Relaxed point defects in BaBeF4SiO2 (P-1)

Each is one defect in a periodic cell, named by the atoms that it adds and removes. Nearby atoms may have rearranged, and its site needn't be the most stable one. Unless it was free, the lattice is the bulk crystal's, which may come from another functional.

One F vacancy (Ba16Be16F63O32Si16, charge +1), relaxed in r2SCAN:
143
Lattice="8.9769 -5.2106 -0.0514 -8.9886 -5.2927 -0.277 0.4911 -1.0673 -21.9205" pbc="T T T"
F -5.569 -7.613 -21.937
F 3.368 -7.615 -21.796
F 5.921 -7.805 -21.251
F -3.03 -7.663 -21.246
Ba 2.184 -10.262 -21.043
F -0.257 -6.405 -20.949
Ba 2.186 -5.057 -20.932
F -0.217 -8.949 -20.761
Be -4.521 -7.689 -20.827
F -0.266 -3.418 -20.792
Be 4.485 -7.681 -20.735
Be -0.006 -7.601 -19.979
F -4.752 -6.47 -19.856
F 4.18 -8.926 -19.83
F 4.339 -6.436 -19.804
Ba -2.419 -5.105 -19.83
F 4.217 -3.662 -19.705
F 1.459 -7.503 -19.518
Ba 6.573 -4.908 -19.486
Be 0.068 -2.909 -19.386
F 1.48 -2.34 -19.322
F -1.092 -7.475 -18.884
F -0.994 -1.975 -18.818
F -0.029 -4.307 -18.512
F 2.045 -10.167 -18.339
F 2.396 -4.901 -18.134
F -0.515 -10.133 -17.751
F -2.997 -3.644 -17.589
F -3.255 -8.925 -17.543
Ba -5.704 -7.6 -17.495
Ba 3.226 -7.646 -17.498
Be 1.063 -4.809 -17.373
F -3.287 -6.153 -17.257
Be 0.96 -10.177 -17.222
F 5.46 -6.137 -17.011
F 0.735 -6.167 -16.809
Be -3.322 -4.763 -16.507
F 1.136 -8.908 -16.352
F -7.841 -6.279 -16.382
F 1.031 -3.655 -16.382
Ba -1.245 -7.722 -16.241
Be 5.418 -4.785 -16.205
Ba -1.226 -2.183 -16.093
F -4.728 -4.475 -16.008
F 4.059 -4.432 -15.659
F -2.132 -4.719 -15.535
F 6.638 -4.82 -15.26
O 0.304 -11.037 -13.414
O 2.48 -9.534 -13.394
O -4.076 -8.434 -13.398
O 0.121 -8.398 -13.381
O 4.854 -8.395 -13.284
O -1.972 -6.925 -13.321
O -4.351 -5.837 -13.305
O 0.374 -5.79 -13.257
O 6.981 -6.924 -13.205
O 4.613 -5.8 -13.178
O 2.501 -4.219 -13.217
O 0.121 -3.145 -13.216
Si 0.975 -9.677 -12.876
Si -3.488 -7.077 -12.765
Si -4.995 -4.46 -12.788
Si -0.477 -7.046 -12.722
Si 0.998 -4.407 -12.712
Si 4.006 -4.399 -12.683
Si 5.464 -7.05 -12.649
Si -0.502 -1.811 -12.55
O 0.944 -9.709 -11.261
O -3.475 -7.12 -11.164
O -5.043 -4.489 -11.172
O -0.476 -7.126 -11.127
O 0.957 -4.446 -11.097
O 3.962 -4.422 -11.063
O 5.484 -7.101 -11.047
O -0.499 -1.891 -10.956
Si 0.943 -9.791 -9.658
Si -5.027 -4.53 -9.564
Si -3.521 -7.15 -9.537
Si -0.512 -7.166 -9.505
Si 0.964 -4.525 -9.497
Si 3.976 -4.473 -9.458
Si 5.435 -7.122 -9.421
Si -0.534 -1.925 -9.335
O 0.35 -8.437 -9.011
O 4.51 -8.367 -9.001
O -2.018 -7.332 -9.006
O 0.133 -5.794 -8.974
O -4.127 -5.749 -9.045
O -6.539 -4.717 -9.02
O 4.847 -5.71 -8.937
O 2.461 -4.631 -8.911
O 0.346 -3.184 -8.843
O 4.562 -3.114 -8.836
O -2.04 -2.112 -8.836
O 0.096 -0.542 -8.814
F -6.273 -6.897 -6.928
F 2.67 -6.793 -6.799
F -3.664 -7.146 -6.556
F 5.268 -7.138 -6.464
Ba 1.648 -9.302 -6.035
Be -5.045 -6.844 -6.004
F -0.682 -5.294 -5.967
F -0.564 -7.865 -5.908
Be 3.907 -6.802 -5.883
F 8.27 -5.247 -5.875
Ba 1.692 -4.058 -5.933
F -0.536 -2.611 -5.794
F -5.078 -5.468 -5.233
Be -0.511 -6.559 -5.102
F 3.925 -5.439 -5.086
Be -0.517 -1.311 -4.978
Ba -2.764 -3.928 -4.856
F 3.628 -7.938 -4.806
Ba 6.224 -3.876 -4.683
F 3.695 -2.68 -4.631
F 0.885 -6.469 -4.41
F 0.87 -1.187 -4.266
F -1.7 -6.583 -4.083
F -1.715 -1.364 -3.968
F 1.627 -9.31 -3.346
F 1.641 -3.954 -3.302
F -0.951 -9.289 -2.927
F -0.937 -3.996 -2.783
Ba -6.162 -6.655 -2.71
Ba 2.826 -6.593 -2.585
F -3.699 -7.962 -2.492
F -3.85 -5.208 -2.505
F -3.749 -2.719 -2.465
Be 0.464 -9.261 -2.332
F 5.185 -5.159 -2.32
Be 0.512 -3.985 -2.258
Be -3.992 -3.97 -1.583
F 0.665 -7.987 -1.451
Ba -1.667 -6.554 -1.402
F 0.746 -5.238 -1.371
Be 5.035 -3.94 -1.363
F -8.371 -5.258 -1.287
F 0.711 -2.744 -1.325
Ba -1.692 -1.419 -1.304
F -5.395 -3.886 -0.968
F 3.582 -3.885 -0.852
F -2.837 -4.028 -0.546
F 6.136 -4.025 -0.262

One F vacancy (Ba16Be16F63O32Si16, charge -1), loosely relaxed in r2SCAN:
143
Lattice="8.9769 -5.2106 -0.0514 -8.9886 -5.2927 -0.277 0.4911 -1.0673 -21.9205" pbc="T T T"
F -5.57 -7.551 -21.919
F 3.375 -7.559 -21.805
F -3.045 -7.751 -21.3
F 5.911 -7.693 -21.248
Ba 2.153 -10.303 -21.023
F -0.242 -8.927 -20.959
F -0.273 -6.434 -20.909
Be -4.502 -7.697 -20.813
F 8.749 -6.344 -20.827
Ba 2.1 -5.058 -20.787
F -0.261 -3.63 -20.841
Be 4.469 -7.664 -20.72
Be -0.032 -7.695 -20.023
F 4.205 -8.945 -19.884
Be -0.059 -2.409 -19.891
F -4.678 -6.503 -19.829
F 4.29 -6.458 -19.747
F 4.182 -3.697 -19.733
Ba -2.298 -5.057 -19.618
F 1.437 -7.694 -19.549
Ba 6.626 -5.015 -19.539
F 1.38 -2.409 -19.34
F -1.146 -7.756 -18.966
F -1.258 -2.381 -18.908
F 2.143 -10.334 -18.329
F 2.277 -5.098 -18.089
F -0.427 -10.538 -18.003
F -3.213 -9.031 -17.628
Ba 3.2 -7.751 -17.446
F -3.272 -3.799 -17.44
Be 0.955 -10.403 -17.302
Ba 3.22 -2.559 -17.279
Be 0.967 -5.114 -17.172
F -3.538 -6.288 -17.028
F 5.556 -6.24 -16.942
F 0.981 -9.101 -16.484
F -7.813 -6.47 -16.408
Ba -1.213 -7.587 -16.343
F 1.149 -6.416 -16.328
Be -3.551 -4.889 -16.313
Ba -1.123 -2.574 -16.28
Be 5.543 -4.841 -16.215
F 1.148 -3.896 -16.206
F -4.926 -4.526 -15.775
F 4.174 -4.493 -15.645
F -2.366 -4.82 -15.334
F 6.746 -4.719 -15.278
O 0.366 -11.044 -13.421
O 2.493 -9.474 -13.388
O -4.062 -8.455 -13.402
O 0.108 -8.402 -13.386
O 4.906 -8.417 -13.292
O -1.98 -6.914 -13.317
O -4.391 -5.867 -13.292
O 0.375 -5.795 -13.258
O 6.997 -6.882 -13.215
O 4.596 -5.824 -13.184
O 2.506 -4.213 -13.23
O 0.114 -3.156 -13.236
Si 0.987 -9.663 -12.892
Si -3.493 -7.089 -12.778
Si -4.981 -4.456 -12.811
Si 5.486 -7.052 -12.675
Si -0.483 -7.047 -12.738
Si 1.001 -4.408 -12.738
Si 4.009 -4.412 -12.705
Si -0.483 -1.799 -12.594
O 0.952 -9.694 -11.271
O -3.477 -7.138 -11.172
O -5.027 -4.474 -11.185
O -0.479 -7.132 -11.138
O 5.496 -7.104 -11.068
O 0.963 -4.444 -11.116
O 3.963 -4.428 -11.078
O -0.473 -1.882 -10.99
Si 0.957 -9.777 -9.677
Si -3.523 -7.156 -9.554
Si -5.009 -4.522 -9.585
Si -0.515 -7.163 -9.524
Si 5.456 -7.118 -9.45
Si 0.968 -4.525 -9.521
Si 3.978 -4.479 -9.478
Si -0.511 -1.914 -9.377
O -4.141 -5.76 -9.058
O 0.342 -8.436 -9.013
O -2.02 -7.325 -9.011
O 0.137 -5.794 -8.99
O 4.846 -5.719 -8.951
O -6.524 -4.671 -9.03
O -4.419 -3.166 -8.952
O 2.463 -4.626 -8.924
O 0.351 -3.182 -8.864
O -2.016 -2.08 -8.864
O 4.57 -3.126 -8.84
O 0.134 -0.545 -8.83
F -6.244 -6.791 -6.937
F 2.742 -6.743 -6.823
F -3.648 -7.098 -6.566
F 5.338 -7.051 -6.452
Ba 1.709 -9.186 -6.088
Be -5.015 -6.739 -6.008
F -0.678 -5.166 -5.971
F -0.507 -7.736 -5.93
Be 3.971 -6.695 -5.893
F 8.311 -5.123 -5.862
Ba 1.71 -3.941 -5.924
F -0.5 -2.485 -5.767
F -5.008 -5.341 -5.287
F 3.977 -5.298 -5.17
Be -0.472 -6.434 -5.11
Be -0.464 -1.181 -4.951
Ba -2.722 -9.048 -4.946
F 3.695 -7.798 -4.785
Ba -2.718 -3.799 -4.784
F 3.699 -2.55 -4.622
F 0.935 -6.303 -4.45
F 0.941 -1.055 -4.286
F -1.646 -6.487 -4.08
F -1.642 -1.229 -3.925
F 1.603 -9.073 -3.484
F 1.619 -3.841 -3.304
F -0.954 -9.152 -2.909
F -0.94 -3.899 -2.751
Ba -6.164 -6.555 -2.656
F -3.723 -7.865 -2.533
Ba 2.816 -6.51 -2.543
F -3.817 -5.105 -2.529
Be 0.503 -9.13 -2.403
F 5.157 -5.06 -2.408
F -3.699 -2.613 -2.381
Be 0.511 -3.882 -2.225
F 0.7 -7.898 -1.477
F -8.23 -5.191 -1.501
Be -3.998 -3.898 -1.548
F 0.737 -5.149 -1.362
Be 4.965 -3.857 -1.423
Ba -1.671 -6.506 -1.332
F 0.711 -2.645 -1.311
Ba -1.655 -1.238 -1.191
F -5.467 -3.841 -1.097
F 3.502 -3.811 -0.956
F -2.929 -4.027 -0.452
F 6.041 -3.973 -0.332

One F vacancy (Ba16Be16F63O32Si16, atomic moments summing to 0.3 μB), loosely relaxed in r2SCAN:
143
Lattice="8.9769 -5.2106 -0.0514 -8.9886 -5.2927 -0.277 0.4911 -1.0673 -21.9205" pbc="T T T"
F -5.546 -7.588 -21.942
F 3.407 -7.556 -21.805
F -3.021 -7.737 -21.267
Ba 2.15 -10.323 -21.069
F 5.935 -7.716 -21.148
F -0.232 -8.929 -20.937
F -0.251 -6.422 -20.866
Ba 2.152 -5.057 -20.904
Be -4.494 -7.708 -20.826
F 8.72 -6.378 -20.761
F -0.254 -3.676 -20.798
Be 4.466 -7.672 -20.692
Be -0.023 -7.697 -20.008
F 4.165 -8.955 -19.863
F -4.704 -6.505 -19.85
Be -0.02 -2.451 -19.865
F 4.271 -6.461 -19.724
Ba -2.37 -5.058 -19.68
F 4.199 -3.708 -19.735
Ba 6.613 -5.023 -19.565
F 1.431 -7.696 -19.496
F 1.451 -2.465 -19.403
F -1.127 -7.746 -18.933
F -1.105 -2.495 -18.773
F -6.881 -5.199 -18.26
F 2.125 -5.084 -18.167
F -0.469 -10.536 -17.94
F -0.451 -5.26 -17.806
F -3.228 -8.969 -17.617
F -3.213 -3.737 -17.458
Ba 3.22 -7.728 -17.445
Be 0.925 -10.375 -17.304
Ba 3.207 -2.511 -17.325
F -3.519 -6.232 -17.101
Be 0.949 -5.113 -17.137
F 5.525 -6.185 -17.028
F 0.981 -9.069 -16.517
Be -3.487 -4.847 -16.355
Ba -1.252 -7.585 -16.323
F 1.152 -6.365 -16.254
Be 5.489 -4.805 -16.258
F 0.98 -3.784 -16.348
Ba -1.239 -2.339 -16.161
F -4.828 -4.46 -15.758
F 4.101 -4.511 -15.713
F -2.24 -4.849 -15.441
F 6.695 -4.756 -15.306
O 0.409 -11.057 -13.406
O 2.519 -9.449 -13.388
O -4.103 -8.44 -13.411
O 0.12 -8.418 -13.388
O -1.983 -6.955 -13.325
O -4.358 -5.843 -13.296
O 0.353 -5.804 -13.253
O 7.027 -6.853 -13.205
O 4.62 -5.808 -13.183
O 2.493 -4.253 -13.23
O -4.031 -3.189 -13.236
O 0.114 -3.164 -13.219
Si 1.018 -9.663 -12.887
Si -3.5 -7.091 -12.781
Si -4.953 -4.435 -12.811
Si -0.488 -7.07 -12.737
Si 5.512 -7.031 -12.663
Si 0.99 -4.427 -12.723
Si 3.998 -4.413 -12.696
Si -0.456 -1.799 -12.569
O 0.981 -9.691 -11.268
O -3.482 -7.145 -11.177
O -5.002 -4.455 -11.186
O -0.486 -7.15 -11.138
O 5.527 -7.079 -11.058
O 0.958 -4.459 -11.104
O 3.954 -4.428 -11.073
O -0.459 -1.886 -10.97
Si 0.983 -9.779 -9.67
Si -3.527 -7.158 -9.553
Si -4.984 -4.507 -9.583
Si -0.52 -7.181 -9.519
Si 0.961 -4.541 -9.506
Si 3.971 -4.476 -9.469
Si 5.477 -7.099 -9.435
Si -0.492 -1.915 -9.352
O -4.111 -5.745 -9.068
O 0.353 -8.443 -9.016
O -2.026 -7.359 -9.019
O 0.118 -5.805 -8.99
O -6.497 -4.661 -9.033
O -4.397 -3.15 -8.955
O 4.863 -5.7 -8.95
O 2.459 -4.654 -8.923
O 0.356 -3.194 -8.851
O 4.537 -3.107 -8.844
O -1.998 -2.061 -8.844
O 0.173 -0.553 -8.825
F -6.242 -6.792 -6.944
F 2.739 -6.753 -6.828
F -3.647 -7.086 -6.572
F 5.335 -7.043 -6.454
Ba 1.696 -9.202 -6.073
Be -5.017 -6.751 -6.009
F -0.683 -5.178 -5.978
F -0.516 -7.748 -5.928
Be 3.963 -6.709 -5.891
F 8.298 -5.135 -5.867
Ba 1.701 -3.949 -5.909
F -0.512 -2.496 -5.768
F -5.028 -5.366 -5.258
Be -0.479 -6.443 -5.114
F 3.952 -5.324 -5.141
Be -0.474 -1.191 -4.954
Ba -2.732 -9.061 -4.944
F 3.693 -7.829 -4.797
Ba -2.727 -3.809 -4.781
F 3.702 -2.579 -4.638
F 0.928 -6.312 -4.451
F 0.935 -1.061 -4.295
F -1.65 -6.488 -4.08
F -1.643 -1.235 -3.917
F 1.596 -9.089 -3.469
F 1.602 -3.832 -3.307
F -0.963 -9.149 -2.893
Ba -6.152 -6.554 -2.691
F -0.957 -3.896 -2.733
Ba 2.83 -6.512 -2.567
F -3.718 -7.869 -2.531
F -3.813 -5.111 -2.52
Be 0.493 -9.136 -2.393
F 5.173 -5.07 -2.408
F -3.712 -2.618 -2.373
Be 0.499 -3.881 -2.231
F 0.702 -7.904 -1.465
F -8.249 -5.2 -1.482
Be -4.008 -3.905 -1.549
Ba -1.678 -6.505 -1.353
F 0.733 -5.155 -1.371
Be 4.972 -3.865 -1.435
F 0.706 -2.648 -1.304
Ba -1.681 -1.257 -1.19
F -5.474 -3.858 -1.086
F 3.502 -3.829 -0.983
F -2.944 -4.02 -0.44
F 6.03 -3.983 -0.32
